Relaxed structures from a DFT study of interstitial Li in SiO2 (P3221)

They can include metastable forms, forms that only their symmetry keeps from distorting, and reference structures, such as a clean host or a free molecule. Many lattices were held, and may come from another functional. Learned potentials proposed many of the starting structures, and made any amorphous part.

A supercell with the defect (1 Li, 96 O and 48 Si atoms, net moment 1 μB), relaxed in HSE06:
145
Lattice="-12.2981 4.2602 0 -2.4596 -12.7805 0 7.3788 4.2602 10.8321" pbc="T T T"
Si -6.05 -10.534 0.006
Si -13.477 -6.279 0.028
Si -8.528 2.294 0
Si -3.588 -6.302 0.057
O -9.572 -1.705 0.548
O -7.029 -6.149 0.634
O -4.635 -1.809 0.595
O -12.012 2.486 0.633
O -4.6 -10.31 0.657
O -2.134 -6.053 0.676
O -12.029 -6.046 0.671
O -7.087 2.543 0.67
O -11.974 -2.509 1.108
O -7.129 -2.508 1.06
O -2.176 -2.506 1.137
O -9.544 1.765 1.137
O -2.159 -11.066 1.196
O -4.572 -6.78 1.234
O -9.542 -6.643 1.189
O -4.624 1.794 1.157
Si -8.584 -2.225 1.709
Si -3.609 -10.797 1.83
Si -6.048 -6.568 1.838
Si -11.003 -6.466 1.832
Si -1.098 -6.537 1.818
Si -3.632 -2.275 1.779
Si -10.993 2.02 1.792
Si -6.076 2.025 1.812
O -9.073 -3.608 2.368
O -4.155 -3.649 2.431
O -6.581 0.629 2.433
O -6.544 -7.947 2.497
O -1.608 -7.907 2.501
O -11.479 -7.844 2.522
O 0.796 -3.593 2.495
O -1.689 0.616 2.479
O -8.47 -1.115 2.878
O -3.58 -1.139 2.922
O 1.384 -1.09 2.92
O -3.523 -9.655 2.964
O -6.02 -5.41 2.964
O -1.027 -5.403 2.968
O -10.953 -5.34 2.985
O -6.013 3.129 2.986
Si -7.528 -8.523 3.635
Si -2.584 -8.529 3.627
Si -5.074 -4.272 3.604
Si -9.968 -4.21 3.564
Si -0.138 -4.24 3.635
Si -7.531 -0.008 3.572
Si -2.656 -0.009 3.603
Si -9.991 4.279 3.628
O -8.447 -7.346 4.232
O -10.871 -3.05 4.212
O -8.457 1.132 4.237
O -3.61 1.13 4.223
O -3.528 -7.386 4.256
O -6.002 -3.138 4.262
O -1.104 -3.131 4.298
O 1.343 1.113 4.316
O -4.119 -4.888 4.747
O -9.003 -4.828 4.705
O -6.62 -0.651 4.734
O -1.703 -9.169 4.819
O 0.799 -4.838 4.807
O -1.738 -0.633 4.773
O -9.085 3.615 4.788
O -4.173 3.63 4.817
Si -3.601 -6.26 5.407
Si -8.507 -6.207 5.372
Si 1.333 -6.234 5.404
Si -6.072 -2.005 5.41
Si -1.199 -1.993 5.44
Si -8.55 2.232 5.411
Si -3.683 2.218 5.414
Si 1.245 2.228 5.479
O -7.061 -5.996 6.044
O -2.142 -6.008 6.044
O -4.622 -1.737 6.048
O -9.524 -1.733 6.075
O 0.262 -1.713 6.081
O -2.228 2.422 6.061
O -7.132 2.493 6.111
O 2.695 2.454 6.14
O 0.321 -6.796 6.525
O 2.718 -2.557 6.546
O -4.697 1.709 6.545
O -7.077 6.098 6.517
O -4.608 -6.75 6.568
O -7.072 -2.493 6.581
O -2.176 -2.448 6.633
O 0.221 1.74 6.637
Si -6.063 -6.495 7.213
Si -1.128 -6.548 7.176
Si -8.523 -2.251 7.23
Si 1.287 -2.261 7.195
Si 3.798 2.021 7.225
Si -3.637 -2.155 7.267
Si -6.099 2.01 7.26
Si -1.254 2.023 7.27
O -1.662 -7.926 7.803
O 3.244 -7.893 7.865
O -4.136 -3.551 7.906
O 0.714 -3.565 7.918
O -6.619 0.644 7.928
O 3.392 0.611 7.907
O -4.129 4.919 7.881
O -1.661 0.695 8.077
O 1.432 -1.078 8.325
O -1.167 3.236 8.326
O -1.022 -5.473 8.366
O -5.982 -5.362 8.356
O 3.834 -5.405 8.4
O -3.61 -1.002 8.375
O 3.856 3.121 8.397
O -6.008 3.172 8.374
Li -0.123 -0.039 8.832
Si 2.322 -8.508 9.037
Si -5.07 -4.221 9.03
Si 2.451 -0.018 9.03
Si -5.096 4.326 9.034
Si -0.152 4.292 8.975
Si -0.145 -4.323 9.056
Si -7.543 -0.01 9.069
Si -2.761 0.083 9.288
O -3.698 1.507 9.356
O 1.382 1.063 9.627
O -6.067 5.489 9.595
O 1.358 -7.397 9.682
O -6.044 -3.119 9.684
O 3.802 -3.14 9.713
O -1.018 5.453 9.663
O -1.16 -3.364 9.832
O -1.377 -0.82 9.902
O 0.888 -4.897 10.147
O 0.796 3.591 10.081
O -4.146 -4.852 10.195
O 3.278 -0.654 10.234
O -6.634 -0.631 10.245
O 5.707 3.689 10.222
O -4.245 3.805 10.304
Si -3.673 2.345 10.738
Si -1.122 -2.099 10.83
Si 1.294 2.238 10.776
Si 6.209 2.281 10.819
